Relaxed structures: P63/mmc Ti(0001) on R-3m GaGeTe(0001)

7 cells of Ti(0001) on 4 of GaGeTe(0001), with [41-50] along [1-210]; the film is strained by +4.6% and +4.6% in the plane and −3.2% along its normal. The learned potential PET-MAD placed the film on the substrate, for up to three pairs of terminations. DFT then relaxed up to 6 Å on each side of the interface, with the rest of the substrate held and the rest of the film rigid, and the same atoms of each slab alone.

The interface (Ga16Ge16Te16Ti35), relaxed in r2SCAN+rVV10:
83
Lattice="8.1077 0 0 -4.0539 7.0215 0 0 0 44.8" pbc="T T F"
Te 0.008 0.002 6.715
Te 4.062 0.002 6.715
Te -2.019 3.513 6.715
Te 2.035 3.513 6.715
Ga 2.033 1.173 7.971
Ga 6.087 1.173 7.971
Ga 0.007 4.684 7.971
Ga 4.06 4.684 7.971
Ge 2.028 1.17 10.394
Ge 6.082 1.17 10.394
Ge 0.001 4.681 10.394
Ge 4.055 4.681 10.394
Ge 0 2.341 11.206
Ge 4.054 2.341 11.206
Ge -2.027 5.851 11.206
Ge 2.027 5.851 11.206
Ga 0 2.341 13.631
Ga 4.054 2.341 13.631
Ga -2.027 5.851 13.631
Ga 2.027 5.851 13.631
Te 0 0 14.891
Te 4.054 0 14.891
Te -2.027 3.511 14.891
Te 2.027 3.511 14.891
Te 0 2.341 18.457
Te 4.054 2.341 18.457
Te -2.027 5.851 18.457
Te 2.027 5.851 18.457
Ga 0 0 19.717
Ga 4.054 0 19.717
Ga -2.027 3.511 19.717
Ga 2.027 3.511 19.717
Ge 0 0 22.141
Ge 4.054 0 22.141
Ge -2.027 3.511 22.141
Ge 2.027 3.511 22.141
Ge 2.023 1.176 22.926
Ge 6.073 1.172 22.931
Ge 4.054 4.681 22.936
Ge -0.003 4.683 22.973
Ga 2.106 1.04 25.414
Ga 6.112 1.341 25.422
Ga 3.856 4.646 25.428
Ga -0.041 4.69 25.479
Te 0.171 2.342 26.943
Te 1.888 6.03 26.933
Te 4.015 2.333 26.989
Te -2.164 5.681 26.957
Ti -0.016 4.689 29.055
Ti 4.646 0.71 29.3
Ti 2.31 2.645 29.3
Ti 5.16 3.71 29.277
Ti -0.534 1.695 29.492
Ti 2.82 5.753 29.471
Ti -2.362 6.672 29.483
Ti -1.217 3.535 31.425
Ti 1.563 4.27 31.424
Ti -0.437 6.293 31.426
Ti 4.057 2.368 31.496
Ti 4.567 5.298 31.538
Ti 6.311 0.413 31.56
Ti 1.239 1.359 31.56
Ti 4.624 0.683 33.724
Ti -0.588 1.685 33.724
Ti 2.307 2.689 33.724
Ti 5.203 3.692 33.724
Ti -0.009 4.695 33.724
Ti 2.887 5.698 33.724
Ti -2.326 6.701 33.724
Ti 6.364 0.348 36.002
Ti 1.152 1.351 36.002
Ti 4.047 2.354 36.002
Ti -1.165 3.357 36.002
Ti 1.731 4.36 36.002
Ti 4.627 5.363 36.002
Ti -0.586 6.366 36.002
Ti 4.626 0.675 38.103
Ti -0.587 1.678 38.103
Ti 2.309 2.681 38.103
Ti 5.205 3.684 38.103
Ti -0.007 4.688 38.103
Ti 2.888 5.691 38.103
Ti -2.324 6.694 38.103

The strained slab of P63/mmc Ti(0001) alone (Ti35), relaxed in r2SCAN+rVV10:
35
Lattice="8.1077 0 0 -4.0539 7.0215 0 0 0 22.4" pbc="T T F"
Ti 4.599 0.681 6.824
Ti -0.614 1.684 6.824
Ti 2.282 2.687 6.824
Ti 5.178 3.69 6.824
Ti -0.034 4.693 6.824
Ti 2.861 5.696 6.824
Ti -2.351 6.699 6.824
Ti 6.343 0.349 8.925
Ti 1.13 1.352 8.925
Ti 4.026 2.356 8.925
Ti -1.186 3.358 8.925
Ti 1.71 4.362 8.925
Ti 4.605 5.365 8.925
Ti -0.607 6.368 8.925
Ti 4.611 0.683 11.197
Ti -0.601 1.685 11.197
Ti 2.294 2.689 11.197
Ti 5.19 3.692 11.197
Ti -0.022 4.695 11.197
Ti 2.873 5.698 11.197
Ti -2.339 6.701 11.197
Ti 6.351 0.348 13.475
Ti 1.139 1.351 13.475
Ti 4.034 2.354 13.475
Ti -1.178 3.357 13.475
Ti 1.718 4.36 13.475
Ti 4.613 5.363 13.475
Ti -0.599 6.366 13.475
Ti 4.612 0.675 15.576
Ti -0.6 1.678 15.576
Ti 2.296 2.681 15.576
Ti 5.192 3.684 15.576
Ti -0.021 4.688 15.576
Ti 2.875 5.691 15.576
Ti -2.337 6.694 15.576
